Relaxed crystal structures

MgTi4MnBi2 (I4/mcm), relaxed in r2SCAN:
{"group": "I4/mcm", "cell": {"a": 10.806, "c": 5.281}, "sites": [["Mg", "4b", 0, 0.5, 0.25], ["Ti", "16k", 0.0712, 0.1957, 0], ["Mn", "4a", 0, 0, 0.25], ["Bi", "8h", 0.1653, 0.6653, 0]]}

Ti4MnGa3 (I4/mcm), no spin, relaxed in r2SCAN:
{"group": "I4/mcm", "cell": {"a": 9.906, "c": 4.908}, "sites": [["Mn", "4b", 0, 0.5, 0.25], ["Ti", "16k", 0.0823, 0.2249, 0], ["Ga", "4a", 0, 0, 0.25], ["Ga", "8h", 0.1537, 0.6537, 0]]}

Ti4TaMn2Si (I4/mcm), relaxed in r2SCAN:
{"group": "I4/mcm", "cell": {"a": 10.076, "c": 4.973}, "sites": [["Ta", "4b", 0, 0.5, 0.25], ["Ti", "16k", 0.075, 0.2216, 0], ["Si", "4a", 0, 0, 0.25], ["Mn", "8h", 0.1754, 0.6754, 0]]}

LiTi4CrBi2 (I4/mcm), relaxed in r2SCAN:
{"group": "I4/mcm", "cell": {"a": 10.753, "c": 5.229}, "sites": [["Li", "4b", 0, 0.5, 0.25], ["Ti", "16k", 0.0749, 0.1919, 0], ["Cr", "4a", 0, 0, 0.25], ["Bi", "8h", 0.1565, 0.6565, 0]]}

Ti4FeGeSb2 (I4/mcm), no spin, relaxed in r2SCAN:
{"group": "I4/mcm", "cell": {"a": 10.193, "c": 5.11}, "sites": [["Fe", "4b", 0, 0.5, 0.25], ["Ti", "16k", 0.0798, 0.2142, 0], ["Ge", "4a", 0, 0, 0.25], ["Sb", "8h", 0.153, 0.653, 0]]}

Ti4FeGeSb2 (I4/mcm), relaxed in r2SCAN:
{"group": "I4/mcm", "cell": {"a": 10.336, "c": 5.073}, "sites": [["Fe", "4b", 0, 0.5, 0.25], ["Ti", "16k", 0.0775, 0.2135, 0], ["Ge", "4a", 0, 0, 0.25], ["Sb", "8h", 0.1585, 0.6585, 0]]}

Ti4CoGeSb2 (I4/mcm), no spin, relaxed in r2SCAN:
{"group": "I4/mcm", "cell": {"a": 10.197, "c": 5.112}, "sites": [["Co", "4b", 0, 0.5, 0.25], ["Ti", "16k", 0.081, 0.2123, 0], ["Ge", "4a", 0, 0, 0.25], ["Sb", "8h", 0.1513, 0.6513, 0]]}

Ti4FeGe3 (I4/mcm), relaxed in PBEsol:
{"group": "I4/mcm", "cell": {"a": 9.756, "c": 4.914}, "sites": [["Fe", "4b", 0, 0.5, 0.25], ["Ti", "16k", 0.0814, 0.2219, 0], ["Ge", "4a", 0, 0, 0.25], ["Ge", "8h", 0.1539, 0.6539, 0]]}

Ti4FeSi3 (I4/mcm), relaxed in r2SCAN:
{"group": "I4/mcm", "cell": {"a": 9.715, "c": 4.861}, "sites": [["Fe", "4b", 0, 0.5, 0.25], ["Ti", "16k", 0.083, 0.2191, 0], ["Si", "4a", 0, 0, 0.25], ["Si", "8h", 0.1522, 0.6522, 0]]}
